Relaxed structures from a DFT study of a regular O atom near the interface of amorphous Al2O3 on amorphous InGaZnO4

They can include metastable forms and reference structures, such as a clean host or a free molecule. Learned potentials proposed many of the starting structures, and made any amorphous part.

A reaction's end (Al52Ga20HIn20O158Zn20, charge +1), relaxed in r2SCAN:
271
Lattice="11 0 0 0 11 0 0 0 25.6374" pbc="T T T"
O 7.587 9.48 0.234
O 0.259 9.929 0.24
Ga 8.331 3.72 0.308
In 2.556 3.921 0.486
Zn 6.879 0.234 0.618
Zn 3.598 0.5 0.693
O 5.813 7.29 0.763
Ga 5.679 5.117 1.116
O 8.977 5.303 1.083
In 10.936 6.119 1.136
In 3.448 7.498 1.105
O 1.331 7.727 1.128
In 9.417 9.076 1.108
O 5.824 3.164 1.183
O 3.858 5.421 1.228
O 3.09 2.192 1.622
O 9.084 2.632 1.612
O 3.342 9.728 1.575
Zn 10.986 2.868 1.671
H 5.922 7.574 1.684
O 0.425 0.945 1.761
Zn 1.466 9.705 1.832
O 5.638 0.266 2.163
O 0.945 4.457 2.163
Ga 5.802 2.028 2.582
O 9.685 7.484 2.554
O 8.859 10.509 2.599
O 6.413 5.539 2.837
Zn 8.475 5.756 2.956
O 4.461 7.682 3.045
Ga 10.432 0.281 3.158
Ga 2.883 1.993 3.421
In 4.381 9.88 3.436
Zn 8.847 2.798 3.53
O 0.464 9.693 3.517
O 1.193 6.708 3.676
O 7.173 1.926 3.8
O 4.635 2.646 3.898
Ga 1.39 4.851 3.949
Zn 5.079 4.661 4.039
Ga 10.831 7.921 3.958
O 2.958 0.309 4.092
O 9.321 4.496 4.246
O 1.67 2.97 4.341
Zn 3.016 7.083 4.288
In 6.115 7.349 4.428
O 6.176 9.415 4.371
In 7.612 10.899 4.375
O 10.087 1.445 4.521
O 3.266 5.146 4.537
Zn 1.706 10.116 5.018
O 7.989 6.876 5.084
O 3.116 8.803 5.116
Ga 5.725 2.344 5.534
O 6.24 4.14 5.543
Zn 0.105 2.842 5.619
O 0.848 4.841 5.837
O 10.737 8.041 5.752
O 8.921 10.103 5.787
In 8.327 4.943 5.997
O 6.664 0.882 6.056
O 5.077 6.763 6.153
In 2.782 3.966 6.326
O 4.123 2.251 6.558
Zn 0.353 6.46 6.724
In 8.79 8.198 6.718
O 0.985 10.668 6.739
In 9.932 0.474 6.958
In 3.94 8.258 6.989
Zn 2.75 0.851 7.099
O 1.47 2.474 7.149
O 9.704 2.601 7.082
Zn 5.657 5.336 7.418
O 9.486 6.209 7.405
O 4.207 10.343 7.372
O 1.847 7.579 7.593
O 7.436 4.442 7.829
O 7.029 8.755 7.808
In 6.403 10.794 7.788
Ga 0.896 9.174 7.858
O 3.972 4.458 7.976
O 8.405 0.384 8.447
Ga 4.357 2.686 8.527
O 10.176 8.889 8.464
O 6.026 1.882 8.644
In 8.039 2.558 8.555
In 0.238 3.068 8.762
Zn 8.566 5.522 9.046
O 3.299 1.142 9.096
O 4.216 8.277 9.108
O 10.895 1.01 9.251
O 5.914 6.065 9.302
O 1.957 9.701 9.347
Ga 3.873 10.17 9.278
Zn 2.259 7.539 9.593
O 9.462 3.829 9.659
In 6.323 8.109 9.672
O 5.664 10.399 9.915
Zn 1.587 0.509 9.978
O 1.655 3.902 10.007
Ga 9.994 7.938 10.079
O 8.323 7.083 10.218
In 9.352 0.214 10.434
O 4.501 3.389 10.375
Ga 4.692 5.252 10.382
O 0.476 6.927 10.383
Zn 5.986 1.38 10.567
O 7.914 1.748 10.672
O 3.183 6.354 10.794
Ga 2.838 2.993 11.176
O 9.746 9.365 11.272
O 2.094 1.38 11.588
In 1.193 5.33 11.615
In 9.145 3.048 11.716
O 3.416 9.343 11.784
O 5.411 5.899 12.049
Zn 7.5 6.373 11.984
Ga 4.223 7.487 11.976
O 5.922 8.432 11.983
O 5.165 1.222 12.272
O 10.972 3.653 12.3
Zn 5.061 10.308 12.301
O 10.074 1.005 12.409
O 8.112 4.66 12.462
O 2.797 4.172 12.567
Ga 0.862 1.251 12.918
Ga 9.805 8.948 13.082
O 8.312 7.786 13.249
Ga 2.293 9.131 13.267
Zn 4.331 4.846 13.44
O 0.544 8.292 13.394
O 3.232 7.372 13.495
O 0.548 5.626 13.634
Ga 5.954 2.014 13.686
O 7.822 2.202 13.744
Ga 6.692 8.459 13.801
O 1.499 10.764 13.819
O 5.874 3.817 14.02
Al 0.038 4.005 14.097
Al 7.721 4.101 14.086
O 6.27 10.218 14.059
O 0.727 2.353 14.352
Al 0.636 7.008 14.63
O 9.514 10.013 14.553
In 9.325 1.124 14.79
O 9.395 3.833 14.87
O 7.434 5.617 15.059
O 3.087 9.266 15.075
O 5.712 7.635 15.233
O 4.107 5.713 15.321
Al 3.618 7.537 15.308
O 5.334 1.468 15.382
O 10.196 7.287 15.596
Al 1.904 10.474 15.563
O 1.958 6.793 15.732
Al 6.193 10.947 15.67
O 3.042 3.396 15.761
Al 5.797 5.741 15.84
O 0.666 4.263 15.984
Al 2.439 5.057 16.047
Al 8.639 6.53 16.036
Al 9.812 9.03 16.038
Al 1.366 2.515 16.062
O 7.838 0.34 16.222
O 2.217 1.004 16.282
O 8.165 8.29 16.329
O 0.456 9.711 16.342
Al 4.581 2.788 16.38
O 10.489 1.897 16.533
Al 9.766 3.598 16.687
O 5.711 4.143 16.776
O 5.523 9.778 16.796
Al 6.502 8.249 16.938
O 8.917 5.192 17.2
O 8.04 2.858 17.252
O 3.939 7.691 17.275
O 6.629 6.424 17.384
Al 7.246 4.381 17.628
O 2.725 10.203 17.722
Al 7.885 1.192 17.773
O 2.496 5.221 17.822
Al 4.173 9.336 17.838
O 4.269 1.973 17.902
O 1.524 2.608 18.033
Al 2.619 1.078 18.121
Al 0.981 9.62 18.053
Al 2.708 6.891 18.306
O 10.314 3.558 18.495
O 1.36 7.981 18.539
O 10.175 9.131 18.532
O 6.462 0.58 18.633
Al 10.864 1.818 18.623
Al 1.157 4.322 18.658
O 6.732 8.536 18.716
O 0.846 0.232 18.822
O 9.296 0.859 18.772
O 0.129 5.777 18.915
Al 9.453 5.089 19.207
Al 7.2 6.827 19.158
O 7.453 4.791 19.341
O 8.94 6.875 19.324
Al 10.692 7.479 19.264
Al 5.095 1.57 19.447
O 4.541 9.384 19.632
Al 9.476 10.334 19.64
Al 6.368 10.018 19.773
O 3.317 0.946 19.875
O 3.449 6.761 19.917
O 1.907 4.25 20.344
O 0.444 1.947 20.434
O 5.954 2.863 20.444
O 5.948 6.439 20.374
O 7.982 10.199 20.487
Al 0.965 0.226 20.707
Al 4.826 7.808 20.726
Al 6.152 4.675 20.798
O 5.557 0.408 20.865
O 9.752 4.743 20.936
O 2.074 9.781 20.858
Al 3.744 10.538 20.914
O 0.092 7.519 20.998
Al 2.944 5.514 21.056
O 10.435 10.397 21.078
Al 1.302 3.012 21.475
O 6.173 8.831 21.475
O 4.382 4.665 21.701
Al 6.592 1.71 21.787
Al 0.038 5.811 21.793
Al 1.651 8.192 21.771
O 3.606 8.179 22.028
O 1.796 6.293 22.145
Al 7.594 9.647 22.11
O 8.258 2.375 22.23
O 7.178 4.883 22.327
Al 8.876 4.216 22.39
O 0.997 0.499 22.528
O 2.695 2.478 22.512
O 0.415 3.977 22.625
O 3.85 10.939 22.727
Al 4.137 3.4 22.922
Al 10.602 10.271 22.864
O 7.004 0.14 22.987
O 9.047 9.098 22.98
O 5.608 2.429 23.107
O 9.788 5.956 23.088
Al 2.466 0.866 23.314
O 0.75 8.879 23.275
Al 9.299 7.488 23.749
Al 4.128 7.945 23.666
Al 5.347 10.862 23.675
Al 8.684 1.716 23.843
Al 6.599 5.759 23.756
O 5.088 6.538 23.885
O 9.993 0.546 24.175
O 9.309 3.544 24.202
O 7.612 7.167 24.201
O 5.352 9.174 24.246
Al 0.099 3.93 24.322
O 4.073 3.499 24.69
O 2.803 8.073 24.783
O 2.158 0.534 24.979
Al 5.704 2.624 25.002
Al 1.011 8.421 25.014
O 6.701 4.612 25.146
Al 6.585 8.268 25.11
O 5.175 0.826 25.156
O 7.493 1.956 25.166
O 1.005 5.147 25.196
O 10.251 7.681 25.233
O 0.581 2.58 25.356
Al 0.445 0.751 25.509

A reaction's end (Al52Ga20HIn20O158Zn20, charge +1), relaxed in r2SCAN:
271
Lattice="11 0 0 0 11 0 0 0 25.6374" pbc="T T T"
Ga 8.288 3.632 0.154
O 7.588 9.457 0.208
O 0.307 9.918 0.202
H 8.56 6.099 0.412
In 2.575 3.943 0.459
Zn 6.873 0.172 0.719
Zn 3.535 0.561 0.678
O 5.752 7.164 0.67
O 8.904 5.4 0.993
In 9.442 9.123 1.035
Ga 5.679 5.264 1.084
In 3.627 7.536 1.065
O 1.449 7.766 1.131
O 5.798 3.196 1.155
O 3.828 5.393 1.281
In 0.075 6.188 1.267
O 3.029 2.217 1.637
O 9.089 2.839 1.591
Zn 0.007 2.878 1.586
O 3.369 9.822 1.575
O 0.347 0.958 1.689
Zn 1.488 9.701 1.823
O 0.886 4.457 2.216
O 5.793 0.282 2.364
O 8.783 10.598 2.446
O 9.645 7.518 2.518
Ga 5.819 2.118 2.581
O 6.397 5.533 2.86
Ga 10.356 0.304 3.082
Zn 8.405 5.907 3.084
O 4.3 7.699 3.084
Ga 2.842 2.039 3.442
Zn 8.862 2.905 3.506
O 0.393 9.73 3.47
In 4.265 9.884 3.49
O 1.035 6.712 3.639
O 7.201 2.062 3.787
O 4.601 2.676 3.887
Zn 4.991 4.693 4
Ga 1.326 4.869 3.994
Ga 10.735 7.991 3.966
O 2.872 0.352 4.108
In 7.372 10.916 4.137
O 9.346 4.59 4.242
Zn 2.857 7.122 4.247
In 5.999 7.327 4.326
O 1.645 3.01 4.397
O 10.11 1.485 4.462
O 6.015 9.389 4.469
O 3.198 5.199 4.557
O 7.909 6.883 4.992
Zn 1.59 10.199 5.035
O 2.937 8.83 5.112
Ga 5.67 2.418 5.534
O 6.178 4.209 5.531
O 8.774 10.067 5.468
Zn 0.118 2.96 5.682
O 10.639 8.115 5.756
O 6.553 0.888 5.923
O 0.837 4.934 5.894
In 8.287 4.956 5.99
O 5.029 6.826 6.14
In 2.771 4.062 6.395
In 9.747 0.574 6.477
O 4.095 2.329 6.59
In 8.661 8.245 6.603
O 0.808 10.764 6.721
Zn 0.274 6.55 6.763
In 3.844 8.305 6.939
O 9.65 2.671 6.97
Zn 2.687 0.946 7.135
O 1.45 2.552 7.2
O 4.103 10.41 7.307
Zn 5.635 5.414 7.398
O 9.387 6.302 7.386
O 1.72 7.706 7.612
In 6.326 10.825 7.662
O 7.397 4.452 7.812
O 7.018 8.813 7.786
Ga 0.794 9.322 7.909
O 3.986 4.518 8.022
O 8.415 0.425 8.127
In 8.06 2.562 8.507
O 6.051 1.884 8.625
Ga 4.389 2.728 8.561
O 10.091 9.049 8.61
In 0.236 3.071 8.845
Zn 8.512 5.53 9.04
O 4.171 8.339 9.045
O 3.303 1.186 9.131
Ga 3.851 10.234 9.222
O 5.915 6.129 9.281
O 1.928 9.784 9.356
O 10.931 1.113 9.51
O 9.412 3.81 9.631
Zn 2.249 7.621 9.585
In 6.289 8.164 9.661
O 5.68 10.4 9.79
O 1.72 3.914 10
In 9.337 10.927 9.977
Zn 1.618 0.528 10.147
Ga 9.982 7.91 10.139
O 8.312 7.083 10.226
O 4.551 3.428 10.378
Ga 4.699 5.295 10.365
O 0.488 6.934 10.367
Zn 6.088 1.27 10.543
O 8.043 1.503 10.572
O 3.204 6.426 10.767
Ga 2.895 3.009 11.19
O 9.769 9.383 11.298
In 1.251 5.358 11.59
O 2.171 1.418 11.714
In 9.156 2.841 11.719
O 3.387 9.381 11.819
O 5.901 8.502 11.948
O 5.442 5.944 12.027
Zn 7.529 6.29 11.972
Ga 4.231 7.527 11.977
O 5.221 1.234 12.233
O 10.937 3.716 12.162
O 8.126 4.546 12.393
Zn 5.002 10.34 12.402
O 2.862 4.249 12.518
O 10.133 1.114 12.774
Ga 0.953 1.299 13.075
Ga 9.808 8.94 13.1
O 8.311 7.756 13.203
Ga 2.29 9.134 13.315
Zn 4.358 4.907 13.447
O 0.559 8.271 13.404
O 3.262 7.368 13.504
Ga 5.942 2.049 13.678
O 0.639 5.592 13.664
O 7.802 2.204 13.765
Ga 6.704 8.448 13.763
Al 0.007 3.997 13.916
O 1.523 10.767 13.912
O 5.882 3.85 14.011
Al 7.758 4.081 14.058
O 6.261 10.204 14.053
O 1 2.61 14.336
Al 0.673 6.985 14.649
O 9.5 9.933 14.592
In 9.311 1.061 14.788
O 9.473 3.868 14.833
O 7.473 5.598 15.033
O 3.129 9.256 15.092
O 5.75 7.63 15.216
O 4.146 5.717 15.343
Al 3.665 7.531 15.32
O 5.328 1.462 15.364
O 10.226 7.24 15.601
Al 1.957 10.453 15.647
Al 6.192 10.942 15.658
O 3.078 3.419 15.833
Al 5.842 5.709 15.835
O 1.996 6.791 15.753
Al 8.667 6.489 16.041
Al 1.403 2.543 16.097
Al 2.488 5.071 16.108
Al 9.846 8.977 16.066
O 7.833 0.303 16.219
O 2.249 1.016 16.299
O 0.704 4.276 16.349
O 10.535 1.883 16.425
Al 4.606 2.774 16.401
O 8.204 8.243 16.357
O 0.485 9.673 16.369
Al 9.848 3.587 16.672
O 5.757 4.112 16.772
O 5.549 9.772 16.796
Al 6.529 8.235 16.929
O 8.08 2.802 17.218
O 8.928 5.146 17.195
O 3.987 7.693 17.288
O 6.649 6.411 17.372
Al 7.295 4.313 17.619
O 2.741 10.18 17.699
Al 7.915 1.153 17.766
Al 4.209 9.336 17.847
O 4.302 1.935 17.911
O 2.603 5.233 17.876
Al 2.645 1.056 18.14
O 1.542 2.546 18.1
Al 0.998 9.583 18.08
Al 2.77 6.899 18.333
O 10.291 3.488 18.523
Al 1.143 4.326 18.502
O 10.193 9.081 18.536
O 1.394 7.95 18.559
O 6.499 0.546 18.655
Al 10.897 1.794 18.698
O 6.771 8.522 18.714
O 9.333 0.807 18.756
O 0.867 0.19 18.859
O 0.109 5.745 18.858
Al 7.225 6.802 19.134
Al 9.466 5.034 19.233
O 7.471 4.74 19.33
Al 10.709 7.428 19.259
Al 5.116 1.515 19.448
O 8.954 6.828 19.357
O 4.584 9.368 19.638
Al 9.5 10.288 19.64
Al 6.408 9.99 19.782
O 3.38 0.873 19.884
O 3.491 6.769 19.947
O 1.865 4.265 20.295
O 5.965 2.838 20.412
O 5.982 6.416 20.355
O 0.442 1.896 20.494
O 8.016 10.172 20.511
Al 0.972 0.182 20.738
Al 4.868 7.778 20.738
Al 6.166 4.655 20.762
O 5.623 0.376 20.912
O 2.078 9.751 20.854
O 9.776 4.68 20.968
Al 2.959 5.471 21.012
O 0.144 7.46 20.98
Al 3.761 10.455 20.952
O 10.449 10.337 21.087
Al 1.316 3.032 21.441
O 6.212 8.796 21.488
O 4.391 4.587 21.626
Al 6.569 1.734 21.735
Al 0.095 5.768 21.803
Al 1.688 8.147 21.756
O 3.644 8.268 22.003
O 1.875 6.283 22.145
Al 7.63 9.586 22.12
O 8.241 2.285 22.238
O 7.203 4.824 22.289
Al 8.869 4.104 22.388
O 2.706 2.434 22.45
O 1.01 0.413 22.563
O 0.506 4.002 22.64
O 3.89 10.928 22.761
Al 4.141 3.36 22.88
Al 10.632 10.191 22.865
O 9.071 9.042 22.991
O 7.107 0.088 23.095
O 5.604 2.362 23.109
O 9.893 5.98 23.102
Al 2.482 0.855 23.296
O 0.766 8.799 23.276
O 5.107 6.477 23.614
Al 4.181 7.918 23.618
Al 6.626 5.729 23.702
Al 5.375 10.83 23.73
Al 8.456 1.331 23.751
Al 9.355 7.46 23.77
O 9.948 0.446 24.155
O 9.296 3.665 24.171
O 5.406 9.125 24.24
Al 0.07 3.989 24.312
O 7.673 7.083 24.287
O 4.053 3.463 24.651
O 2.87 8.05 24.756
O 2.151 0.573 24.963
Al 5.684 2.622 25.012
Al 1.085 8.391 25.011
O 6.69 4.571 25.09
O 5.196 0.793 25.226
O 7.495 1.907 25.156
Al 6.582 8.188 25.184
O 0.539 2.585 25.293
O 0.984 5.158 25.265
O 10.284 7.648 25.287
Al 0.419 0.754 25.444

A reaction's end (Al52Ga20HIn20O158Zn20, charge +1), relaxed in HSE06:
271
Lattice="11 0 0 0 11 0 0 0 25.6374" pbc="T T T"
Ga 8.285 3.627 0.147
O 7.583 9.432 0.207
O 0.284 9.901 0.194
In 2.592 3.942 0.448
H 8.566 6.09 0.384
O 5.735 7.17 0.647
Zn 6.827 0.13 0.692
Zn 3.523 0.561 0.666
O 8.904 5.4 0.971
In 3.623 7.538 1.047
In 9.43 9.098 1.028
O 5.793 3.191 1.149
Ga 5.673 5.273 1.07
O 1.446 7.747 1.108
In 0.076 6.171 1.242
O 3.824 5.4 1.25
O 3.007 2.224 1.631
Zn 0.01 2.868 1.562
O 9.089 2.856 1.589
O 3.356 9.819 1.567
O 0.328 0.941 1.674
Zn 1.476 9.691 1.802
O 0.864 4.46 2.222
O 5.773 0.28 2.338
O 9.662 7.499 2.5
O 8.794 10.55 2.465
Ga 5.827 2.105 2.569
O 6.379 5.548 2.846
Ga 10.356 0.285 3.075
Zn 8.396 5.898 3.065
O 4.296 7.704 3.063
Ga 2.848 2.034 3.438
Zn 8.862 2.883 3.507
O 0.403 9.72 3.463
In 4.26 9.884 3.466
O 1.056 6.709 3.64
O 7.205 2.023 3.769
O 4.61 2.658 3.876
Ga 10.752 7.979 3.94
Zn 5.001 4.673 3.997
Ga 1.344 4.866 3.986
O 2.875 0.344 4.089
In 7.375 10.904 4.135
O 9.294 4.58 4.249
Zn 2.871 7.116 4.24
In 5.98 7.339 4.312
O 1.658 3.009 4.395
O 6.013 9.391 4.416
O 10.118 1.465 4.455
O 3.209 5.189 4.558
O 7.878 6.891 4.976
Zn 1.599 10.185 5.029
O 2.953 8.824 5.11
Ga 5.664 2.402 5.532
O 6.179 4.187 5.521
O 8.753 10.073 5.488
Zn 0.128 2.964 5.691
O 10.612 8.104 5.723
O 6.55 0.878 5.922
O 0.85 4.935 5.882
In 8.248 4.982 5.973
O 5.037 6.844 6.136
In 2.774 4.051 6.386
In 9.754 0.561 6.472
O 4.101 2.325 6.589
In 8.646 8.236 6.567
Zn 0.27 6.559 6.739
O 0.81 10.752 6.718
In 3.842 8.311 6.932
O 9.68 2.627 6.986
Zn 2.701 0.956 7.144
O 1.461 2.563 7.21
O 4.126 10.407 7.29
Zn 5.625 5.422 7.412
O 9.374 6.314 7.356
O 1.715 7.723 7.612
In 6.358 10.825 7.661
O 7.409 4.452 7.796
O 7.048 8.819 7.793
Ga 0.812 9.339 7.935
O 3.986 4.503 7.997
O 8.432 0.43 8.133
In 8.077 2.564 8.499
O 6.074 1.895 8.639
Ga 4.407 2.733 8.567
O 10.123 9.07 8.652
In 0.246 3.041 8.857
Zn 8.543 5.526 9.019
O 4.186 8.344 9.022
O 3.326 1.185 9.128
Ga 3.879 10.239 9.187
O 5.91 6.132 9.293
O 1.968 9.793 9.36
O 10.968 1.101 9.547
O 9.424 3.795 9.617
Zn 2.259 7.623 9.586
In 6.288 8.159 9.647
O 5.699 10.392 9.765
O 1.696 3.922 10.013
In 9.367 10.923 9.967
Zn 1.662 0.523 10.182
O 8.33 7.07 10.225
Ga 9.988 7.919 10.161
O 4.53 3.45 10.374
Ga 4.707 5.309 10.398
O 0.494 6.945 10.395
Zn 6.134 1.238 10.548
O 8.087 1.492 10.579
O 3.223 6.451 10.776
Ga 2.881 3.037 11.193
O 9.756 9.389 11.317
In 1.237 5.365 11.601
O 2.179 1.446 11.743
In 9.165 2.836 11.734
O 3.381 9.381 11.872
O 5.45 5.951 12.046
Zn 7.546 6.279 11.978
Ga 4.23 7.539 12
O 5.894 8.504 11.951
O 5.271 1.226 12.241
O 10.927 3.732 12.17
O 8.126 4.525 12.408
Zn 4.99 10.345 12.44
O 2.862 4.284 12.508
O 10.152 1.148 12.827
Ga 0.974 1.309 13.116
Ga 9.8 8.933 13.116
O 8.3 7.759 13.21
O 0.551 8.271 13.436
Ga 2.284 9.124 13.355
Zn 4.361 4.913 13.46
O 3.271 7.363 13.53
Ga 5.952 2.049 13.7
O 0.625 5.596 13.671
O 7.806 2.203 13.8
Ga 6.693 8.441 13.769
Al 0.002 3.999 13.92
O 1.532 10.77 13.942
O 5.884 3.848 14.025
Al 7.764 4.074 14.075
O 6.25 10.19 14.079
O 1.023 2.64 14.354
O 9.494 9.93 14.604
Al 0.666 6.975 14.669
In 9.307 1.056 14.808
O 9.481 3.879 14.85
O 7.475 5.587 15.052
O 3.11 9.238 15.123
O 5.754 7.618 15.228
Al 3.658 7.516 15.341
O 5.327 1.456 15.377
O 4.147 5.707 15.365
O 10.215 7.23 15.614
Al 1.95 10.444 15.679
Al 6.189 10.936 15.677
Al 5.845 5.694 15.846
O 1.992 6.769 15.766
O 3.081 3.412 15.862
Al 1.4 2.543 16.118
Al 2.494 5.061 16.134
Al 8.657 6.482 16.067
Al 9.841 8.966 16.066
O 7.828 0.304 16.231
O 2.238 1.012 16.318
O 10.531 1.883 16.418
Al 4.606 2.763 16.422
O 0.711 4.271 16.395
O 8.204 8.237 16.377
O 0.472 9.663 16.388
Al 9.849 3.58 16.684
O 5.759 4.1 16.787
O 5.546 9.761 16.807
Al 6.523 8.222 16.936
O 8.082 2.798 17.233
O 8.928 5.136 17.212
O 3.981 7.685 17.299
O 6.656 6.398 17.376
Al 7.297 4.307 17.628
O 2.73 10.17 17.703
Al 7.914 1.149 17.777
Al 4.201 9.329 17.849
O 4.298 1.92 17.926
O 2.604 5.229 17.897
O 1.536 2.535 18.118
Al 0.987 9.572 18.097
Al 2.639 1.047 18.154
Al 2.765 6.894 18.345
O 10.289 3.48 18.534
Al 1.132 4.321 18.494
O 1.39 7.941 18.572
O 10.194 9.07 18.558
O 6.498 0.539 18.663
Al 10.898 1.79 18.716
O 6.75 8.501 18.722
O 9.336 0.801 18.758
O 0.86 0.181 18.872
O 0.104 5.738 18.869
Al 7.22 6.787 19.141
Al 9.463 5.029 19.235
O 7.462 4.735 19.337
Al 10.702 7.418 19.269
O 8.948 6.818 19.358
Al 5.112 1.497 19.46
O 4.575 9.363 19.638
Al 9.502 10.285 19.643
Al 6.401 9.977 19.786
O 3.379 0.853 19.89
O 3.494 6.762 19.954
O 1.86 4.263 20.3
O 5.955 2.831 20.417
O 5.98 6.406 20.365
O 0.442 1.887 20.504
O 8.014 10.159 20.501
Al 0.962 0.172 20.747
Al 4.87 7.773 20.735
Al 6.16 4.646 20.768
O 5.627 0.37 20.918
O 2.06 9.739 20.856
O 9.77 4.672 20.968
Al 2.956 5.465 21.014
O 0.133 7.449 20.986
Al 3.744 10.429 20.954
O 10.436 10.338 21.095
Al 1.313 3.03 21.439
O 6.21 8.799 21.477
O 4.384 4.578 21.636
Al 6.573 1.731 21.731
Al 0.092 5.756 21.797
Al 1.675 8.138 21.754
O 3.642 8.279 21.992
O 1.871 6.282 22.139
Al 7.628 9.587 22.111
O 8.235 2.291 22.235
O 7.194 4.817 22.295
Al 8.866 4.115 22.392
O 2.694 2.425 22.456
O 1 0.398 22.566
O 0.503 4 22.636
O 3.877 10.925 22.752
Al 4.138 3.338 22.873
Al 10.62 10.182 22.867
O 9.061 9.032 22.985
O 7.113 0.091 23.083
O 5.594 2.335 23.105
O 9.88 5.967 23.09
Al 2.47 0.844 23.293
O 0.751 8.787 23.272
O 5.12 6.512 23.606
Al 4.181 7.943 23.608
Al 8.452 1.339 23.743
Al 6.619 5.73 23.7
Al 5.374 10.852 23.698
Al 9.355 7.452 23.757
O 9.935 0.439 24.145
O 9.293 3.657 24.166
O 5.411 9.146 24.221
Al 0.068 3.962 24.304
O 7.676 7.075 24.281
O 4.057 3.455 24.641
O 2.869 8.06 24.746
O 2.136 0.555 24.956
Al 5.684 2.614 25.009
Al 1.077 8.385 25.002
O 7.488 1.911 25.145
O 6.684 4.577 25.093
O 5.188 0.789 25.211
Al 6.571 8.179 25.155
O 0.521 2.558 25.276
O 0.987 5.115 25.268
O 10.281 7.634 25.275
Al 0.403 0.737 25.432
